Relaxed structures from a DFT study of RuCp2 adsorbed on bare α-Al2O3(0001)

They can include metastable forms and reference structures, such as a clean host or a free molecule. Learned potentials proposed many of the starting structures, and made any amorphous part.

A slab (Al56C10H10O84Ru), relaxed in r2SCAN+rVV10 with the first 35 atoms held:
161
Lattice="12.5758 0 0 -6.2879 10.891 0 0 0 28" pbc="T T F"
Al 0.001 0 5
Al 8.085 1.556 5
Al 3.594 3.112 5
Al -0.897 4.668 5
Al 7.187 6.224 5
Al 2.696 7.78 5
Al -1.796 9.335 5
O 11.002 0.59 5.137
O 1.299 1.069 5.137
O 3.871 1.453 5.137
O 6.511 2.146 5.137
O 9.383 2.625 5.137
O -0.621 3.009 5.137
O 2.019 3.702 5.137
O 4.892 4.181 5.137
O 7.464 4.565 5.137
O -2.472 5.258 5.137
O 0.401 5.737 5.137
O 2.972 6.121 5.137
O 5.612 6.814 5.137
O -4.091 7.293 5.137
O -1.519 7.677 5.137
O 1.121 8.369 5.137
O 3.994 8.848 5.137
O 6.565 9.233 5.137
O -3.37 9.925 5.137
O -0.498 10.404 5.137
O 2.074 10.789 5.137
Al 5.391 1.038 6.002
Al 0.899 2.594 6.002
Al 8.984 4.149 6.002
Al 4.492 5.705 6.002
Al 0.001 7.261 6.002
Al -4.49 8.817 6.002
Al 3.594 10.373 6.002
Al 2.695 0.522 6.284
Al 10.783 2.075 6.284
Al 6.288 3.631 6.284
Al 1.796 5.185 6.284
Al -2.694 6.742 6.283
Al 5.391 8.299 6.284
Al 0.899 9.854 6.284
O 4.278 0.061 7.285
O 6.792 0.561 7.285
O 9.593 0.935 7.285
O -0.217 1.617 7.276
O 2.303 2.115 7.277
O 5.102 2.491 7.285
O 7.867 3.173 7.285
O 10.377 3.674 7.274
O 0.612 4.048 7.276
O 3.385 4.736 7.276
O 5.896 5.23 7.283
O 8.694 5.603 7.282
O -1.114 6.284 7.282
O 1.404 6.786 7.284
O 4.205 7.161 7.285
O 6.971 7.839 7.283
O -3.087 8.338 7.284
O -0.287 8.714 7.285
O 2.48 9.398 7.284
O 4.996 9.897 7.283
O -4.776 10.261 7.275
Al 0.009 0.003 8.171
Al 8.085 1.557 8.182
Al 3.587 3.118 8.177
Al -0.899 4.659 8.169
Al 7.188 6.223 8.179
Al 2.697 7.782 8.18
Al -1.797 9.334 8.18
Al 5.386 1.04 8.578
Al 0.898 2.594 8.615
Al 8.985 4.148 8.578
Al 4.492 5.705 8.576
Al 0.001 7.256 8.579
Al -4.491 8.818 8.578
Al 3.599 10.378 8.579
O 1.114 0.954 9.445
O -0.634 3.224 9.444
O 2.216 3.599 9.445
O 8.381 0.103 9.486
O 11.174 0.479 9.486
O 3.883 1.658 9.485
O 6.677 2.028 9.485
O 9.199 2.54 9.492
O 4.708 4.1 9.489
O 7.48 4.77 9.484
O -2.306 5.142 9.483
O 0.218 5.641 9.475
O 2.989 6.325 9.487
O 5.781 6.697 9.486
O 8.301 7.205 9.485
O -1.501 7.88 9.484
O 1.292 8.251 9.485
O 3.809 8.765 9.486
O 6.58 9.434 9.479
O -3.199 9.809 9.485
O -0.685 10.318 9.489
Al 2.672 0.544 10.471
Al 10.816 2.083 10.493
Al 6.279 3.628 10.481
Al 1.786 5.151 10.467
Al -2.684 6.733 10.479
Al 5.395 8.31 10.48
Al 0.9 9.853 10.481
Al 0.013 0.038 10.748
Al -0.871 4.638 10.743
Al 8.096 1.558 10.764
Al 3.555 3.105 10.767
Al 7.19 6.223 10.762
Al 2.691 7.769 10.764
Al -1.801 9.342 10.764
O 6.97 0.448 11.623
O 9.618 1.146 11.629
O -0.356 1.559 11.611
O 2.42 2.016 11.603
O 5.095 2.701 11.622
O 7.678 3.077 11.625
O -2.009 3.564 11.637
O 0.638 4.184 11.574
O 3.188 4.64 11.633
O 6.074 5.113 11.625
O 8.711 5.811 11.624
O -1.286 6.168 11.622
O 1.571 6.654 11.627
O 4.216 7.372 11.624
O 6.783 7.745 11.625
O -2.907 8.221 11.627
O -0.279 8.921 11.625
O 2.295 9.298 11.624
O 5.186 9.803 11.628
O -4.765 10.471 11.611
O -2.208 10.869 11.633
Al 5.392 1.042 11.693
Al 8.982 4.147 11.687
Al 4.497 5.707 11.673
Al -0.003 7.259 11.722
Al -4.487 8.809 11.696
Al 3.597 10.371 11.697
Al 0.901 2.591 12.217
H 1.846 4.904 13.443
H 2.605 0.671 13.474
H -0.046 0.208 13.571
H -0.814 4.409 13.556
C 1.293 4.62 14.325
C 0.572 0.499 14.405
C 1.989 0.745 14.356
C -0.125 4.359 14.384
Ru 0.961 2.569 15.098
C 1.809 4.512 15.645
C 2.425 1.045 15.674
C -0.466 4.097 15.738
C 0.145 0.647 15.752
H 2.84 4.644 15.934
H 3.435 1.28 15.97
H 11.712 0.53 16.116
H -1.451 3.862 16.111
C 1.289 0.983 16.539
C 0.727 4.191 16.518
H 1.292 1.178 17.6
H 0.8 4.024 17.582

A slab (Al56C10H10O84Ru), relaxed in r2SCAN+rVV10 with the first 35 atoms held:
161
Lattice="12.5758 0 0 -6.2879 10.891 0 0 0 28" pbc="T T F"
Al 0.001 0 5
Al 8.085 1.556 5
Al 3.594 3.112 5
Al -0.897 4.668 5
Al 7.187 6.224 5
Al 2.696 7.78 5
Al -1.796 9.335 5
O 11.002 0.59 5.137
O 1.299 1.069 5.137
O 3.871 1.453 5.137
O 6.511 2.146 5.137
O 9.383 2.625 5.137
O -0.621 3.009 5.137
O 2.019 3.702 5.137
O 4.892 4.181 5.137
O 7.464 4.565 5.137
O -2.472 5.258 5.137
O 0.401 5.737 5.137
O 2.972 6.121 5.137
O 5.612 6.814 5.137
O -4.091 7.293 5.137
O -1.519 7.677 5.137
O 1.121 8.369 5.137
O 3.994 8.848 5.137
O 6.565 9.233 5.137
O -3.37 9.925 5.137
O -0.498 10.404 5.137
O 2.074 10.789 5.137
Al 5.391 1.038 6.002
Al 0.899 2.594 6.002
Al 8.984 4.149 6.002
Al 4.492 5.705 6.002
Al 0.001 7.261 6.002
Al -4.49 8.817 6.002
Al 3.594 10.373 6.002
Al 2.696 0.52 6.283
Al 10.78 2.074 6.284
Al 6.288 3.633 6.284
Al 1.8 5.187 6.284
Al -2.695 6.743 6.283
Al 5.388 8.296 6.285
Al 0.9 9.853 6.285
O 4.276 0.06 7.283
O 6.794 0.559 7.284
O 9.595 0.933 7.285
O -0.215 1.618 7.284
O 2.302 2.117 7.281
O 5.105 2.482 7.274
O 7.871 3.171 7.284
O 10.384 3.672 7.284
O 0.608 4.046 7.282
O 3.376 4.73 7.276
O 5.896 5.227 7.276
O 8.695 5.603 7.282
O -1.116 6.285 7.283
O 1.396 6.787 7.277
O 4.204 7.16 7.278
O 6.977 7.848 7.274
O -3.086 8.342 7.283
O -0.288 8.714 7.282
O 2.481 9.395 7.287
O 4.996 9.896 7.286
O -4.778 10.272 7.285
Al 0.001 0.001 8.181
Al 8.086 1.553 8.181
Al 3.602 3.116 8.169
Al -0.9 4.669 8.178
Al 7.18 6.23 8.169
Al 2.696 7.77 8.181
Al -1.794 9.336 8.179
Al 5.391 1.04 8.579
Al 0.903 2.597 8.576
Al 8.977 4.15 8.577
Al 4.494 5.705 8.616
Al 0.004 7.262 8.573
Al -4.493 8.817 8.575
Al 3.595 10.364 8.584
O 4.709 4.06 9.44
O 5.804 6.715 9.447
O 8.379 0.102 9.484
O 11.173 0.472 9.484
O 1.114 0.986 9.484
O 3.887 1.655 9.483
O 6.679 2.031 9.49
O 9.196 2.538 9.488
O -0.604 3.215 9.484
O 2.191 3.589 9.474
O 7.474 4.77 9.477
O -2.306 5.139 9.482
O 0.215 5.65 9.483
O 2.968 6.342 9.451
O 8.303 7.209 9.48
O -1.499 7.881 9.486
O 1.285 8.252 9.49
O 3.812 8.75 9.493
O 6.584 9.437 9.491
O -3.204 9.809 9.488
O -0.683 10.316 9.482
Al 2.698 0.534 10.478
Al 10.78 2.072 10.48
Al 6.263 3.656 10.478
Al 1.831 5.192 10.463
Al -2.706 6.74 10.477
Al 5.376 8.262 10.492
Al 0.91 9.848 10.481
Al 3.609 3.147 10.748
Al 7.15 6.213 10.742
Al 8.08 1.565 10.765
Al -0.888 4.668 10.76
Al 2.729 7.749 10.775
Al -1.793 9.343 10.762
Al 6.283 10.882 10.763
O 6.971 0.447 11.627
O 9.602 1.139 11.625
O -0.402 1.52 11.623
O 2.486 2.026 11.623
O 5.112 2.704 11.636
O 7.677 3.094 11.633
O -2.011 3.559 11.622
O 0.638 4.259 11.621
O 3.234 4.675 11.579
O 6.008 5.133 11.584
O 8.682 5.814 11.618
O -1.308 6.187 11.619
O 1.568 6.668 11.619
O 4.229 7.302 11.642
O 6.795 7.752 11.614
O -2.907 8.226 11.62
O -0.275 8.932 11.625
O 2.303 9.286 11.627
O 5.167 9.769 11.632
O -4.766 10.491 11.624
O -2.199 10.865 11.624
Al 5.393 1.041 11.702
Al 0.897 2.594 11.703
Al 8.989 4.157 11.702
Al -0.012 7.268 11.654
Al -4.48 8.829 11.659
Al 3.592 10.368 11.735
Al 4.489 5.682 12.222
H 2.082 5.749 13.346
H 6.362 6.875 13.348
H 2.982 3.222 13.671
H 6.778 4.206 13.666
C 2.429 5.316 14.273
C 6.242 6.304 14.26
C 2.863 3.957 14.453
C 6.538 4.908 14.451
Ru 4.476 5.294 15.113
C 2.425 5.951 15.546
C 5.938 6.87 15.533
H 2.149 6.975 15.741
H 5.68 7.9 15.72
C 3.113 3.762 15.84
C 6.419 4.628 15.839
H 3.46 2.849 16.299
H 6.563 3.665 16.305
C 2.847 4.993 16.515
C 6.049 5.836 16.508
H 2.966 5.172 17.573
H 5.863 5.941 17.566

A slab (Al56C10H10O84Ru), relaxed in r2SCAN+rVV10 with the first 35 atoms held:
161
Lattice="12.5758 0 0 -6.2879 10.891 0 0 0 28" pbc="T T F"
Al 0.001 0 5
Al 8.085 1.556 5
Al 3.594 3.112 5
Al -0.897 4.668 5
Al 7.187 6.224 5
Al 2.696 7.78 5
Al -1.796 9.335 5
O 11.002 0.59 5.137
O 1.299 1.069 5.137
O 3.871 1.453 5.137
O 6.511 2.146 5.137
O 9.383 2.625 5.137
O -0.621 3.009 5.137
O 2.019 3.702 5.137
O 4.892 4.181 5.137
O 7.464 4.565 5.137
O -2.472 5.258 5.137
O 0.401 5.737 5.137
O 2.972 6.121 5.137
O 5.612 6.814 5.137
O -4.091 7.293 5.137
O -1.519 7.677 5.137
O 1.121 8.369 5.137
O 3.994 8.848 5.137
O 6.565 9.233 5.137
O -3.37 9.925 5.137
O -0.498 10.404 5.137
O 2.074 10.789 5.137
Al 5.391 1.038 6.002
Al 0.899 2.594 6.002
Al 8.984 4.149 6.002
Al 4.492 5.705 6.002
Al 0.001 7.261 6.002
Al -4.49 8.817 6.002
Al 3.594 10.373 6.002
Al 2.695 0.522 6.284
Al 10.783 2.075 6.284
Al 6.288 3.631 6.284
Al 1.797 5.185 6.284
Al -2.694 6.742 6.283
Al 5.391 8.299 6.284
Al 0.899 9.854 6.284
O 4.278 0.061 7.284
O 6.792 0.561 7.285
O 9.593 0.935 7.285
O -0.218 1.617 7.276
O 2.303 2.115 7.277
O 5.102 2.491 7.285
O 7.867 3.173 7.285
O 10.377 3.674 7.274
O 0.612 4.048 7.276
O 3.385 4.736 7.276
O 5.896 5.23 7.283
O 8.694 5.603 7.282
O -1.114 6.284 7.282
O 1.404 6.786 7.284
O 4.205 7.161 7.285
O 6.971 7.839 7.282
O -3.087 8.338 7.284
O -0.287 8.714 7.285
O 2.48 9.398 7.284
O 4.996 9.897 7.283
O -4.776 10.261 7.275
Al 0.009 0.004 8.171
Al 8.085 1.557 8.182
Al 3.587 3.118 8.176
Al -0.899 4.658 8.168
Al 7.188 6.224 8.179
Al 2.697 7.781 8.18
Al -1.797 9.333 8.18
Al 5.386 1.04 8.577
Al 0.898 2.594 8.615
Al 8.984 4.148 8.577
Al 4.492 5.705 8.577
Al 0.002 7.255 8.579
Al -4.492 8.818 8.578
Al 3.599 10.378 8.579
O 1.113 0.954 9.445
O -0.634 3.224 9.444
O 2.216 3.599 9.445
O 8.38 0.103 9.485
O 11.174 0.479 9.487
O 3.884 1.658 9.484
O 6.677 2.028 9.485
O 9.198 2.54 9.492
O 4.708 4.099 9.489
O 7.48 4.77 9.484
O -2.307 5.142 9.482
O 0.218 5.641 9.474
O 2.989 6.325 9.488
O 5.781 6.698 9.485
O 8.3 7.205 9.485
O -1.501 7.88 9.484
O 1.292 8.251 9.485
O 3.809 8.764 9.487
O 6.58 9.434 9.48
O -3.199 9.809 9.484
O -0.685 10.318 9.489
Al 2.672 0.544 10.468
Al 10.816 2.082 10.493
Al 6.277 3.629 10.481
Al 1.786 5.151 10.469
Al -2.685 6.734 10.478
Al 5.395 8.309 10.48
Al 0.9 9.853 10.481
Al -0.871 4.638 10.742
Al 0.013 0.037 10.75
Al 8.096 1.557 10.764
Al 3.555 3.106 10.766
Al 7.188 6.224 10.762
Al 2.691 7.769 10.764
Al -1.801 9.343 10.763
O 6.97 0.447 11.622
O 9.617 1.145 11.629
O -0.357 1.558 11.615
O 2.419 2.017 11.599
O 5.094 2.701 11.622
O 7.677 3.077 11.625
O -2.011 3.564 11.635
O 0.638 4.184 11.574
O 3.187 4.639 11.636
O 6.073 5.113 11.625
O 8.71 5.812 11.623
O -1.286 6.167 11.621
O 1.57 6.654 11.627
O 4.216 7.37 11.624
O 6.783 7.746 11.625
O -2.906 8.221 11.626
O -0.279 8.921 11.624
O 2.296 9.298 11.624
O 5.186 9.802 11.629
O -4.764 10.472 11.611
O -2.208 10.87 11.631
Al 5.392 1.043 11.689
Al 8.98 4.148 11.68
Al 4.496 5.706 11.681
Al -0.004 7.259 11.722
Al -4.487 8.809 11.695
Al 3.597 10.372 11.7
Al 0.901 2.59 12.216
H 2.628 0.713 13.44
H -0.87 4.321 13.517
H 1.767 4.94 13.476
H 0 0.155 13.615
C 2.034 0.774 14.338
C 1.205 4.629 14.343
C 0.63 0.472 14.43
C -0.199 4.299 14.361
Ru 0.951 2.561 15.098
C 2.496 1.104 15.64
C -0.566 4.013 15.704
C 1.688 4.539 15.677
C 0.239 0.613 15.789
H 3.505 1.382 15.902
H -1.549 3.729 16.046
H 2.702 4.72 15.997
H 11.823 0.458 16.185
C 1.392 1.001 16.538
C 0.597 4.161 16.518
H 1.418 1.205 17.598
H 0.649 3.993 17.583

A slab (Al56C10H10O84Ru), relaxed in r2SCAN+rVV10 with the first 35 atoms held:
161
Lattice="12.5758 0 0 -6.2879 10.891 0 0 0 28" pbc="T T F"
Al 0.001 0 5
Al 8.085 1.556 5
Al 3.594 3.112 5
Al -0.897 4.668 5
Al 7.187 6.224 5
Al 2.696 7.78 5
Al -1.796 9.335 5
O 11.002 0.59 5.137
O 1.299 1.069 5.137
O 3.871 1.453 5.137
O 6.511 2.146 5.137
O 9.383 2.625 5.137
O -0.621 3.009 5.137
O 2.019 3.702 5.137
O 4.892 4.181 5.137
O 7.464 4.565 5.137
O -2.472 5.258 5.137
O 0.401 5.737 5.137
O 2.972 6.121 5.137
O 5.612 6.814 5.137
O -4.091 7.293 5.137
O -1.519 7.677 5.137
O 1.121 8.369 5.137
O 3.994 8.848 5.137
O 6.565 9.233 5.137
O -3.37 9.925 5.137
O -0.498 10.404 5.137
O 2.074 10.789 5.137
Al 5.391 1.038 6.002
Al 0.899 2.594 6.002
Al 8.984 4.149 6.002
Al 4.492 5.705 6.002
Al 0.001 7.261 6.002
Al -4.49 8.817 6.002
Al 3.594 10.373 6.002
Al 2.695 0.521 6.284
Al 10.782 2.075 6.284
Al 6.288 3.631 6.283
Al 1.797 5.185 6.284
Al -2.694 6.742 6.283
Al 5.391 8.299 6.284
Al 0.899 9.854 6.283
O 4.277 0.061 7.283
O 6.792 0.561 7.283
O 9.592 0.934 7.283
O -0.216 1.617 7.278
O 2.302 2.115 7.277
O 5.102 2.491 7.282
O 7.868 3.173 7.284
O 10.379 3.675 7.276
O 0.612 4.048 7.277
O 3.384 4.734 7.276
O 5.896 5.229 7.283
O 8.694 5.602 7.282
O -1.114 6.285 7.282
O 1.404 6.786 7.283
O 4.205 7.159 7.284
O 6.972 7.84 7.283
O -3.087 8.338 7.284
O -0.287 8.713 7.284
O 2.48 9.397 7.284
O 4.997 9.896 7.283
O -4.777 10.263 7.277
Al 0.007 0.003 8.175
Al 8.084 1.557 8.18
Al 3.588 3.116 8.174
Al -0.898 4.661 8.173
Al 7.188 6.224 8.179
Al 2.697 7.78 8.18
Al -1.796 9.335 8.18
Al 5.386 1.039 8.578
Al 0.899 2.593 8.608
Al 8.984 4.149 8.576
Al 4.493 5.704 8.577
Al 0.001 7.257 8.576
Al -4.491 8.818 8.579
Al 3.597 10.375 8.578
O -0.628 3.226 9.45
O 2.212 3.598 9.45
O 8.379 0.104 9.484
O 11.172 0.476 9.48
O 1.114 0.956 9.453
O 3.885 1.659 9.48
O 6.679 2.029 9.483
O 9.197 2.538 9.487
O 4.711 4.096 9.484
O 7.481 4.769 9.485
O -2.308 5.142 9.484
O 0.215 5.649 9.479
O 2.99 6.326 9.486
O 5.782 6.698 9.484
O 8.3 7.202 9.482
O -1.502 7.881 9.484
O 1.29 8.251 9.485
O 3.808 8.761 9.483
O 6.583 9.434 9.484
O -3.201 9.809 9.486
O -0.684 10.315 9.483
Al 2.679 0.537 10.479
Al 10.805 2.08 10.477
Al 6.281 3.629 10.48
Al 1.792 5.163 10.476
Al -2.691 6.738 10.479
Al 5.394 8.306 10.479
Al 0.898 9.854 10.479
Al 0.01 0.024 10.757
Al 8.091 1.556 10.763
Al 3.569 3.107 10.755
Al -0.882 4.648 10.754
Al 7.187 6.225 10.762
Al 2.694 7.774 10.762
Al -1.801 9.341 10.762
O 6.967 0.448 11.623
O 9.613 1.145 11.629
O -0.375 1.548 11.599
O 2.442 2.011 11.599
O 5.099 2.7 11.625
O 7.68 3.078 11.624
O -2.014 3.557 11.63
O 0.633 4.219 11.586
O 3.191 4.633 11.63
O 6.07 5.114 11.624
O 8.707 5.812 11.625
O -1.295 6.177 11.624
O 1.577 6.662 11.628
O 4.217 7.37 11.624
O 6.786 7.748 11.625
O -2.913 8.225 11.625
O -0.278 8.921 11.622
O 2.295 9.302 11.623
O 5.179 9.793 11.622
O -4.769 10.483 11.637
O -2.204 10.864 11.626
Al 5.388 1.04 11.713
Al 8.982 4.149 11.684
Al 4.492 5.706 11.69
Al 0 7.257 11.695
Al -4.491 8.819 11.71
Al 3.597 10.373 11.709
Al 0.899 2.599 12.063
H 1.175 1.298 14.16
H -1.297 2.441 14.237
C 0.958 2.356 14.262
C -0.362 2.956 14.388
H 3.003 3.301 14.357
C 1.935 3.417 14.445
C -0.179 4.353 14.598
C 1.22 4.632 14.633
H -0.971 5.08 14.676
H 1.667 5.608 14.742
Ru 0.731 3.223 16.232
H 1.295 0.729 17.65
H 11.372 1.722 17.826
C 1.034 1.761 17.825
C -0.29 2.287 17.916
C 1.954 2.839 17.997
H 3.03 2.763 17.98
C -0.19 3.694 18.139
C 1.198 4.036 18.189
H -1.015 4.38 18.251
H 1.602 5.023 18.346
